Relaxed structures from a DFT study of CCHCHCHCCHO adsorbed on Mo(111)

They can include metastable forms and reference structures, such as a clean host or a free molecule. Learned potentials proposed many of the starting structures, and made any amorphous part.

A slab (C6H4Mo84O), relaxed in rev-vdW-DF2 with the first 42 atoms held:
95
Lattice="11.7814 0 0 -5.8907 10.203 0 0 0 27.5" pbc="T T F"
Mo 9.257 0.486 6
Mo 1.683 1.943 6
Mo 5.891 3.401 6
Mo -1.683 4.859 6
Mo 2.525 6.316 6
Mo 6.732 7.774 6
Mo -0.841 9.231 6
Mo 6.732 0.972 6.909
Mo -0.841 2.429 6.909
Mo 3.366 3.887 6.909
Mo 7.574 5.344 6.909
Mo 0 6.802 6.909
Mo 4.208 8.26 6.909
Mo -3.366 9.717 6.909
Mo 0 0 7.818
Mo 4.208 1.458 7.818
Mo 8.415 2.915 7.818
Mo 0.842 4.373 7.818
Mo 5.049 5.83 7.818
Mo -2.525 7.288 7.818
Mo 1.683 8.745 7.818
Mo 9.257 0.486 8.727
Mo 1.683 1.943 8.727
Mo 5.891 3.401 8.727
Mo -1.683 4.859 8.727
Mo 2.525 6.316 8.727
Mo 6.732 7.774 8.727
Mo -0.841 9.231 8.727
Mo 6.732 0.972 9.636
Mo -0.841 2.429 9.636
Mo 3.366 3.887 9.636
Mo 7.574 5.344 9.636
Mo 0 6.802 9.636
Mo 4.208 8.26 9.636
Mo -3.366 9.717 9.636
Mo 0 0 10.545
Mo 4.208 1.458 10.545
Mo 8.415 2.915 10.545
Mo 0.842 4.373 10.545
Mo 5.049 5.83 10.545
Mo -2.525 7.288 10.545
Mo 1.683 8.745 10.545
Mo 9.257 0.475 11.459
Mo 1.681 1.947 11.457
Mo 5.89 3.411 11.464
Mo -1.68 4.868 11.475
Mo 2.514 6.322 11.477
Mo 6.731 7.769 11.45
Mo -0.841 9.218 11.463
Mo 6.727 0.967 12.377
Mo -0.841 2.431 12.378
Mo 3.365 3.899 12.396
Mo 7.581 5.339 12.398
Mo -0.001 6.8 12.414
Mo 4.203 8.246 12.36
Mo -3.374 9.708 12.376
Mo 4.21 1.45 13.274
Mo 8.417 2.902 13.283
Mo 0.839 4.396 13.309
Mo 5.032 5.851 13.273
Mo -2.543 7.278 13.329
Mo 1.676 8.744 13.313
Mo 5.877 10.186 13.295
Mo 9.263 0.502 14.225
Mo 1.667 1.952 14.227
Mo 6.693 7.727 14.248
Mo -0.845 9.22 14.249
Mo 5.887 3.429 14.261
Mo -1.621 4.866 14.287
Mo 2.537 6.3 14.363
Mo 6.721 0.973 15.007
Mo -0.83 2.399 15.013
Mo 3.373 3.787 15.009
Mo -3.376 9.762 14.998
Mo 7.672 5.198 15.075
Mo -0.097 6.889 15.149
Mo 4.173 8.392 15.123
Mo 0.061 0.043 15.8
Mo 4.188 1.432 15.755
Mo 8.442 2.85 15.764
Mo 0.902 4.284 15.773
Mo 5.082 5.808 15.817
Mo -2.676 7.344 15.799
Mo 1.638 8.876 15.809
C 6.937 6.862 16.248
C 1.938 6.237 16.674
C 3.336 6.717 16.686
O 0.936 7.194 16.994
C 3.64 8.032 17.245
C 5.08 8.391 17.203
H 1.839 5.313 17.345
C 6.021 7.211 17.303
H 5.313 9.294 17.83
H 2.933 8.585 17.895
H 6.165 6.772 18.305

A slab (C6H4Mo84O), relaxed in rev-vdW-DF2 with the first 42 atoms held:
95
Lattice="11.7814 0 0 -5.8907 10.203 0 0 0 27.5" pbc="T T F"
Mo 9.257 0.486 6
Mo 1.683 1.943 6
Mo 5.891 3.401 6
Mo -1.683 4.859 6
Mo 2.525 6.316 6
Mo 6.732 7.774 6
Mo -0.841 9.231 6
Mo 6.732 0.972 6.909
Mo -0.841 2.429 6.909
Mo 3.366 3.887 6.909
Mo 7.574 5.344 6.909
Mo 0 6.802 6.909
Mo 4.208 8.26 6.909
Mo -3.366 9.717 6.909
Mo 0 0 7.818
Mo 4.208 1.458 7.818
Mo 8.415 2.915 7.818
Mo 0.842 4.373 7.818
Mo 5.049 5.83 7.818
Mo -2.525 7.288 7.818
Mo 1.683 8.745 7.818
Mo 9.257 0.486 8.727
Mo 1.683 1.943 8.727
Mo 5.891 3.401 8.727
Mo -1.683 4.859 8.727
Mo 2.525 6.316 8.727
Mo 6.732 7.774 8.727
Mo -0.841 9.231 8.727
Mo 6.732 0.972 9.636
Mo -0.841 2.429 9.636
Mo 3.366 3.887 9.636
Mo 7.574 5.344 9.636
Mo 0 6.802 9.636
Mo 4.208 8.26 9.636
Mo -3.366 9.717 9.636
Mo 0 0 10.545
Mo 4.208 1.458 10.545
Mo 8.415 2.915 10.545
Mo 0.842 4.373 10.545
Mo 5.049 5.83 10.545
Mo -2.525 7.288 10.545
Mo 1.683 8.745 10.545
Mo 9.254 0.493 11.475
Mo 1.679 1.943 11.462
Mo 5.89 3.397 11.467
Mo -1.691 4.855 11.465
Mo 2.532 6.31 11.462
Mo 6.733 7.773 11.465
Mo -0.842 9.232 11.46
Mo 6.722 0.966 12.371
Mo -0.854 2.428 12.399
Mo 3.361 3.871 12.376
Mo 7.577 5.338 12.391
Mo 0 6.801 12.379
Mo 4.197 8.254 12.393
Mo -3.364 9.719 12.396
Mo 4.233 1.438 13.283
Mo 8.371 2.905 13.33
Mo 0.837 4.373 13.285
Mo 5.06 5.828 13.296
Mo -2.523 7.302 13.292
Mo 1.671 8.757 13.257
Mo 5.887 10.194 13.298
Mo 9.252 0.485 14.216
Mo 1.665 1.927 14.243
Mo 5.879 3.373 14.222
Mo -1.674 4.836 14.239
Mo 2.507 6.331 14.247
Mo 6.705 7.78 14.238
Mo -0.839 9.233 14.252
Mo -0.865 2.414 15.026
Mo 3.296 3.871 15.006
Mo 0.002 6.792 15
Mo 4.172 8.249 15.027
Mo -3.367 9.735 15.027
Mo 6.753 0.868 15.15
Mo 7.64 5.451 15.065
Mo 0.822 4.371 15.748
Mo -5.876 10.197 15.742
Mo 4.182 1.527 15.823
Mo 5.03 5.777 15.77
Mo -2.493 7.319 15.763
Mo 8.303 2.981 15.884
Mo 1.67 8.605 15.9
C 6.5 4.133 16.273
C 5.362 3.769 17.073
C 7.379 1.485 17.176
C 8.146 0.284 17.328
H 9.242 0.371 17.299
C 5.985 1.385 17.551
H 4.731 4.581 17.558
C 5.094 2.499 17.674
O 1.778 9.31 17.761
H 5.692 0.482 18.103
H 4.286 2.443 18.412

A slab (C6H4Mo84O), relaxed in rev-vdW-DF2 with the first 42 atoms held:
95
Lattice="11.7814 0 0 -5.8907 10.203 0 0 0 27.5" pbc="T T F"
Mo 9.257 0.486 6
Mo 1.683 1.943 6
Mo 5.891 3.401 6
Mo -1.683 4.859 6
Mo 2.525 6.316 6
Mo 6.732 7.774 6
Mo -0.841 9.231 6
Mo 6.732 0.972 6.909
Mo -0.841 2.429 6.909
Mo 3.366 3.887 6.909
Mo 7.574 5.344 6.909
Mo 0 6.802 6.909
Mo 4.208 8.26 6.909
Mo -3.366 9.717 6.909
Mo 0 0 7.818
Mo 4.208 1.458 7.818
Mo 8.415 2.915 7.818
Mo 0.842 4.373 7.818
Mo 5.049 5.83 7.818
Mo -2.525 7.288 7.818
Mo 1.683 8.745 7.818
Mo 9.257 0.486 8.727
Mo 1.683 1.943 8.727
Mo 5.891 3.401 8.727
Mo -1.683 4.859 8.727
Mo 2.525 6.316 8.727
Mo 6.732 7.774 8.727
Mo -0.841 9.231 8.727
Mo 6.732 0.972 9.636
Mo -0.841 2.429 9.636
Mo 3.366 3.887 9.636
Mo 7.574 5.344 9.636
Mo 0 6.802 9.636
Mo 4.208 8.26 9.636
Mo -3.366 9.717 9.636
Mo 0 0 10.545
Mo 4.208 1.458 10.545
Mo 8.415 2.915 10.545
Mo 0.842 4.373 10.545
Mo 5.049 5.83 10.545
Mo -2.525 7.288 10.545
Mo 1.683 8.745 10.545
Mo 9.246 0.483 11.459
Mo 1.684 1.938 11.453
Mo 5.897 3.4 11.465
Mo -1.685 4.868 11.472
Mo 2.527 6.318 11.469
Mo 6.742 7.772 11.47
Mo -0.85 9.224 11.46
Mo 6.711 0.967 12.395
Mo -0.849 2.419 12.382
Mo 3.369 3.88 12.392
Mo 7.571 5.357 12.406
Mo -0.006 6.797 12.383
Mo 4.213 8.263 12.399
Mo -3.363 9.708 12.356
Mo 4.19 1.449 13.283
Mo 8.403 2.913 13.292
Mo 0.851 4.347 13.279
Mo 5.047 5.838 13.302
Mo -2.521 7.319 13.343
Mo 1.662 8.737 13.284
Mo -5.882 10.191 13.251
Mo 9.254 0.462 14.242
Mo 1.679 1.912 14.206
Mo 5.885 3.416 14.248
Mo -1.73 4.858 14.262
Mo 2.535 6.349 14.257
Mo 6.727 7.809 14.281
Mo -0.839 9.257 14.268
Mo -0.849 2.405 14.989
Mo 3.368 3.868 15.011
Mo 7.557 5.369 15.043
Mo 0.041 6.631 15.025
Mo 4.215 8.287 15.034
Mo 6.733 1.038 15.053
Mo -3.411 9.778 15.126
Mo 8.427 2.925 15.747
Mo 0.844 4.306 15.748
Mo 5.057 5.82 15.746
Mo -2.492 7.354 15.809
Mo 1.569 8.823 15.788
Mo 11.691 0.008 15.858
Mo 4.195 1.468 15.861
C -0.529 8.263 16.221
C 2.959 0.116 17.283
C -0.028 8.917 17.391
O 0.603 0.136 17.725
C 5.493 0.047 17.836
C 4.199 0.582 17.914
C 1.838 0.309 18.092
H 0.425 8.301 18.192
H 6.226 0.54 18.487
H 4.094 1.417 18.626
H 1.96 0.592 19.154

A slab (C6H4Mo84O), relaxed in rev-vdW-DF2 with the first 42 atoms held:
95
Lattice="11.7814 0 0 -5.8907 10.203 0 0 0 27.5" pbc="T T F"
Mo 9.257 0.486 6
Mo 1.683 1.943 6
Mo 5.891 3.401 6
Mo -1.683 4.859 6
Mo 2.525 6.316 6
Mo 6.732 7.774 6
Mo -0.841 9.231 6
Mo 6.732 0.972 6.909
Mo -0.841 2.429 6.909
Mo 3.366 3.887 6.909
Mo 7.574 5.344 6.909
Mo 0 6.802 6.909
Mo 4.208 8.26 6.909
Mo -3.366 9.717 6.909
Mo 0 0 7.818
Mo 4.208 1.458 7.818
Mo 8.415 2.915 7.818
Mo 0.842 4.373 7.818
Mo 5.049 5.83 7.818
Mo -2.525 7.288 7.818
Mo 1.683 8.745 7.818
Mo 9.257 0.486 8.727
Mo 1.683 1.943 8.727
Mo 5.891 3.401 8.727
Mo -1.683 4.859 8.727
Mo 2.525 6.316 8.727
Mo 6.732 7.774 8.727
Mo -0.841 9.231 8.727
Mo 6.732 0.972 9.636
Mo -0.841 2.429 9.636
Mo 3.366 3.887 9.636
Mo 7.574 5.344 9.636
Mo 0 6.802 9.636
Mo 4.208 8.26 9.636
Mo -3.366 9.717 9.636
Mo 0 0 10.545
Mo 4.208 1.458 10.545
Mo 8.415 2.915 10.545
Mo 0.842 4.373 10.545
Mo 5.049 5.83 10.545
Mo -2.525 7.288 10.545
Mo 1.683 8.745 10.545
Mo 9.258 0.483 11.465
Mo 1.684 1.946 11.478
Mo 5.888 3.408 11.466
Mo -1.679 4.849 11.468
Mo 2.523 6.316 11.476
Mo 6.73 7.774 11.461
Mo -0.846 9.229 11.459
Mo 7.584 5.357 12.342
Mo 6.734 0.966 12.37
Mo -0.835 2.427 12.405
Mo 3.353 3.882 12.406
Mo -0.001 6.795 12.393
Mo 4.203 8.25 12.393
Mo -3.37 9.718 12.379
Mo 4.195 1.455 13.303
Mo 8.414 2.927 13.306
Mo 0.857 4.369 13.325
Mo 5.049 5.851 13.319
Mo -2.538 7.264 13.278
Mo 1.662 8.746 13.299
Mo 5.878 10.195 13.315
Mo 5.868 3.401 14.138
Mo 9.266 0.518 14.245
Mo -1.661 4.864 14.237
Mo 6.735 7.759 14.188
Mo -0.856 9.212 14.229
Mo 1.706 1.969 14.277
Mo 2.535 6.294 14.25
Mo 6.734 0.978 14.991
Mo -0.033 6.803 15.039
Mo -3.315 9.725 15.023
Mo -0.845 2.434 15.053
Mo 3.396 3.879 15.121
Mo 7.582 5.29 15.059
Mo 4.074 8.306 15.079
Mo 4.246 1.402 15.767
Mo 8.35 2.873 15.772
Mo 0.796 4.371 15.769
Mo 1.603 8.76 15.772
Mo -5.857 10.147 15.777
Mo 5.064 5.965 15.918
Mo -2.617 7.318 15.853
C 5.829 7.936 16.26
C 6.827 5.049 17.004
O 4.552 4.232 17.061
C 6.945 8.222 17.138
C 7.931 5.885 17.499
C 5.662 4.699 17.702
C -3.91 7.304 17.734
H -4.802 9.217 17.654
H -3.051 5.365 18.042
H -3.234 7.716 18.494
H 5.528 4.879 18.777

A slab (C6H4Mo84O), relaxed in rev-vdW-DF2 with the first 42 atoms held:
95
Lattice="11.7814 0 0 -5.8907 10.203 0 0 0 27.5" pbc="T T F"
Mo 9.257 0.486 6
Mo 1.683 1.943 6
Mo 5.891 3.401 6
Mo -1.683 4.859 6
Mo 2.525 6.316 6
Mo 6.732 7.774 6
Mo -0.841 9.231 6
Mo 6.732 0.972 6.909
Mo -0.841 2.429 6.909
Mo 3.366 3.887 6.909
Mo 7.574 5.344 6.909
Mo 0 6.802 6.909
Mo 4.208 8.26 6.909
Mo -3.366 9.717 6.909
Mo 0 0 7.818
Mo 4.208 1.458 7.818
Mo 8.415 2.915 7.818
Mo 0.842 4.373 7.818
Mo 5.049 5.83 7.818
Mo -2.525 7.288 7.818
Mo 1.683 8.745 7.818
Mo 9.257 0.486 8.727
Mo 1.683 1.943 8.727
Mo 5.891 3.401 8.727
Mo -1.683 4.859 8.727
Mo 2.525 6.316 8.727
Mo 6.732 7.774 8.727
Mo -0.841 9.231 8.727
Mo 6.732 0.972 9.636
Mo -0.841 2.429 9.636
Mo 3.366 3.887 9.636
Mo 7.574 5.344 9.636
Mo 0 6.802 9.636
Mo 4.208 8.26 9.636
Mo -3.366 9.717 9.636
Mo 0 0 10.545
Mo 4.208 1.458 10.545
Mo 8.415 2.915 10.545
Mo 0.842 4.373 10.545
Mo 5.049 5.83 10.545
Mo -2.525 7.288 10.545
Mo 1.683 8.745 10.545
Mo 6.726 7.77 11.449
Mo 9.259 0.483 11.47
Mo 1.682 1.944 11.477
Mo 5.891 3.407 11.465
Mo -1.684 4.854 11.467
Mo 2.527 6.313 11.467
Mo -0.852 9.233 11.46
Mo 6.732 0.972 12.388
Mo -0.855 2.417 12.382
Mo 3.369 3.884 12.386
Mo 7.58 5.347 12.385
Mo 0.003 6.79 12.395
Mo 4.207 8.264 12.394
Mo -3.377 9.705 12.353
Mo 0.006 0.001 13.278
Mo 4.204 1.45 13.309
Mo 8.426 2.9 13.305
Mo 0.835 4.359 13.307
Mo 5.047 5.839 13.323
Mo -2.529 7.314 13.306
Mo 1.657 8.747 13.293
Mo 1.658 1.921 14.208
Mo 5.894 3.401 14.248
Mo -1.661 4.842 14.247
Mo 2.515 6.301 14.244
Mo 6.718 7.807 14.242
Mo -0.855 9.234 14.24
Mo 9.298 0.486 14.281
Mo 6.712 0.982 15.022
Mo 3.382 3.88 15.031
Mo 7.623 5.32 15.008
Mo -0.014 6.775 15.034
Mo -0.87 2.462 15.126
Mo 4.037 8.227 15.071
Mo -3.269 9.737 15.134
Mo 4.244 1.497 15.804
Mo 8.333 2.918 15.775
Mo 0.901 4.377 15.795
Mo 5.123 5.892 15.781
Mo -2.532 7.215 15.79
Mo 1.601 8.752 15.761
Mo 5.866 10.09 15.822
C 5.881 7.954 16.243
C 1.517 0.972 16.9
O 0.103 2.903 17.05
C -3.658 8.854 17.199
C 2.595 0.097 17.314
C 6.633 8.588 17.297
C 1.289 2.289 17.359
H -2.971 8.207 17.813
H 3.425 0.41 17.98
H 1.782 2.698 18.252
H 6.177 8.677 18.298
